Relaxed structures: P63/mmc Zr2InN(0001) on Fd-3m ZnGa2O4(111)

6 cells of Zr2InN(0001) on 2 of ZnGa2O4(111), with [1-100] along [1-10]; the film is strained by +3.4% and +3.4% in the plane and −2.6% along its normal. The learned potential PET-MAD placed the film on the substrate, for up to three pairs of terminations. DFT then relaxed up to 6 Å on each side of the interface, with the rest of the substrate held and the rest of the film rigid, and the same atoms of each slab alone.

The interface (32 Ga, 12 In, 12 N, 64 O, 16 Zn and 24 Zr atoms), relaxed in r2SCAN+rVV10:
160
Lattice="-2.9424 5.0964 0 -8.8272 -5.0964 0 0 0 46.08" pbc="T T F"
Ga -5.886 3.393 6.845
Zn -5.973 -3.449 7.546
Zn -2.861 1.744 7.579
O -2.982 -0.127 7.69
O -7.248 2.604 7.707
O -4.54 2.577 7.698
O -10.18 -2.481 7.908
O -7.443 -2.467 7.864
O -8.798 -0.116 7.866
O -5.845 0.022 8.014
O -0.044 -0.025 7.998
Ga -7.383 -0.867 8.838
Ga -8.789 -3.37 8.857
Ga -10.254 -0.83 8.855
Ga -4.491 -0.826 9.042
Ga -5.906 1.618 9.042
Ga -4.317 4.302 9.07
O -2.935 -1.694 9.889
O -8.808 -1.688 9.995
O -7.503 -4.332 10.134
O -4.504 0.796 10.149
O -5.855 -1.556 10.171
O -7.217 0.804 10.172
O -1.366 0.766 10.173
O -2.961 3.531 10.175
Zn -5.932 -3.425 10.8
Zn -2.898 1.725 10.836
Ga -8.792 -5.076 11.377
Ga -5.921 -0.02 11.403
Zn -8.835 -1.703 11.924
Zn -2.934 -1.694 11.982
O -8.827 -3.553 12.652
O -10.433 -0.772 12.652
O -7.222 -0.772 12.652
O -4.548 -0.772 12.652
O -1.337 -0.772 12.652
O -5.885 1.544 12.652
O -5.885 -3.398 12.762
O -2.942 1.699 12.762
Ga -7.356 -4.247 13.799
Ga -5.885 -1.699 13.799
Ga -7.356 0.849 13.799
Ga -4.414 0.849 13.799
Ga -1.471 0.849 13.799
Ga -2.942 3.398 13.799
O -5.885 0 14.836
O 0 0 14.836
O -7.222 -2.626 14.945
O -4.548 -2.626 14.945
O -8.827 0.155 14.945
O -2.942 0.155 14.945
O -4.279 2.471 14.945
O -1.606 2.471 14.945
Zn -8.827 -1.699 15.601
Zn -2.942 -1.699 15.601
Ga -5.885 -3.398 16.201
Ga -2.942 1.699 16.201
Zn -5.885 0 16.802
Zn 0 0 16.802
O -7.222 -4.169 17.457
O -5.885 -1.854 17.457
O -7.49 0.927 17.457
O -4.279 0.927 17.457
O -1.605 0.927 17.457
O -2.942 3.243 17.457
O -8.827 -1.699 17.567
O -2.942 -1.699 17.567
Ga -7.356 -2.548 18.604
Ga -4.414 -2.548 18.604
Ga -8.827 0 18.604
Ga -2.942 0 18.604
Ga -4.414 2.548 18.604
Ga -1.471 2.548 18.604
O -5.885 -3.398 19.64
O -2.942 1.699 19.64
O -8.827 -3.243 19.75
O -10.164 -0.927 19.75
O -7.49 -0.927 19.75
O -4.279 -0.927 19.75
O -1.605 -0.927 19.75
O -5.885 1.854 19.75
Zn -5.875 0.006 20.234
Zn -2.956 5.086 20.43
Ga -8.897 -1.737 21.011
Ga -2.9 -1.67 20.966
Zn -8.847 1.666 21.587
Zn -2.937 1.708 21.608
O -4.285 -2.462 22.139
O -2.871 -0.132 22.247
O -5.832 0.037 22.172
O -4.505 2.687 22.226
O -7.558 -2.528 22.323
O -8.897 -0.216 22.281
O -10.146 -2.479 22.452
O -2.965 5.062 22.473
Ga -7.27 -0.753 23.08
Ga -4.385 -0.875 23.253
Ga -5.852 1.769 23.25
Ga -8.751 -3.524 23.527
Ga -10.446 -0.919 23.55
Ga -1.513 -0.826 23.571
O -6.001 -1.534 24.286
O -4.568 0.728 24.292
O -7.249 0.811 24.259
O -2.999 -1.703 24.39
O -10.267 0.614 24.683
O -1.246 0.943 24.744
O -3.083 3.499 24.735
Zn -5.761 -3.289 25.199
Zn -3.079 1.555 25.198
Ga -5.954 0.031 25.458
O -8.857 -1.757 25.973
Zr -9.776 -3.447 26.953
Zr -9.821 -0.12 26.975
Zr -3.933 3.42 27.038
Zr -6.996 -1.762 27.312
Zr -3.975 0.023 27.397
Zr -6.974 1.702 27.437
N -7.964 -3.451 28.333
N -1.996 3.342 28.256
N -8.007 -0.043 28.415
N -1.973 -0.002 28.367
N -5.017 -1.716 28.525
N -4.911 1.731 28.457
Zr -0.075 -0.009 29.517
Zr -6.013 -3.458 29.606
Zr -8.944 -1.724 29.593
Zr -2.978 -1.71 29.59
Zr -5.963 -0.051 29.646
Zr -2.964 1.727 29.563
In -6.948 -1.725 32.014
In -9.89 -0.026 32.014
In -4.005 -0.026 32.014
In -6.948 1.672 32.014
In -1.063 1.672 32.014
In -4.005 3.371 32.014
Zr -5.969 -3.426 34.435
Zr -8.912 -1.727 34.435
Zr -3.027 -1.727 34.435
Zr -5.969 -0.028 34.435
Zr -0.084 -0.028 34.435
Zr -3.027 1.671 34.435
N -7.93 -3.425 35.646
N -4.987 -1.726 35.646
N -7.93 -0.028 35.646
N -2.045 -0.028 35.646
N -4.987 1.671 35.646
N -2.045 3.37 35.646
Zr -6.951 -1.728 36.823
Zr -9.893 -0.029 36.823
Zr -4.009 -0.029 36.823
Zr -6.951 1.67 36.823
Zr -1.066 1.67 36.823
Zr -4.009 3.368 36.823
In -5.961 -3.442 39.272
In -8.904 -1.743 39.272
In -3.019 -1.743 39.272
In -5.961 -0.044 39.272
In -0.077 -0.044 39.272
In -3.019 1.654 39.272

The strained slab of P63/mmc Zr2InN(0001) alone (12 In, 12 N and 24 Zr atoms), relaxed in r2SCAN+rVV10:
48
Lattice="-2.9424 5.0964 0 -8.8272 -5.0964 0 0 0 25.6" pbc="T T F"
Zr -6.941 -1.713 6.786
Zr -9.884 -0.014 6.786
Zr -3.999 -0.014 6.786
Zr -6.941 1.685 6.786
Zr -1.057 1.685 6.786
Zr -3.999 3.383 6.786
N -7.921 -3.414 7.984
N -4.978 -1.716 7.984
N -7.921 -0.017 7.984
N -2.036 -0.017 7.984
N -4.978 1.682 7.984
N -2.036 3.381 7.984
Zr -5.96 -3.413 9.156
Zr -8.902 -1.714 9.156
Zr -3.018 -1.714 9.156
Zr -5.96 -0.016 9.156
Zr -0.075 -0.015 9.156
Zr -3.018 1.683 9.156
In -6.939 -1.715 11.587
In -9.882 -0.016 11.587
In -3.997 -0.016 11.587
In -6.939 1.683 11.587
In -1.055 1.683 11.587
In -3.997 3.381 11.587
Zr -5.961 -3.416 14.008
Zr -8.903 -1.717 14.008
Zr -3.018 -1.717 14.008
Zr -5.961 -0.018 14.008
Zr -0.076 -0.018 14.008
Zr -3.018 1.681 14.008
N -7.921 -3.415 15.219
N -4.979 -1.716 15.219
N -7.921 -0.017 15.219
N -2.037 -0.017 15.219
N -4.979 1.682 15.219
N -2.037 3.38 15.219
Zr -6.943 -1.718 16.395
Zr -9.885 -0.019 16.395
Zr -4 -0.019 16.395
Zr -6.943 1.68 16.395
Zr -1.058 1.68 16.395
Zr -4 3.379 16.395
In -5.953 -3.432 18.844
In -8.895 -1.733 18.844
In -3.01 -1.733 18.844
In -5.953 -0.034 18.844
In -0.068 -0.034 18.844
In -3.01 1.665 18.844
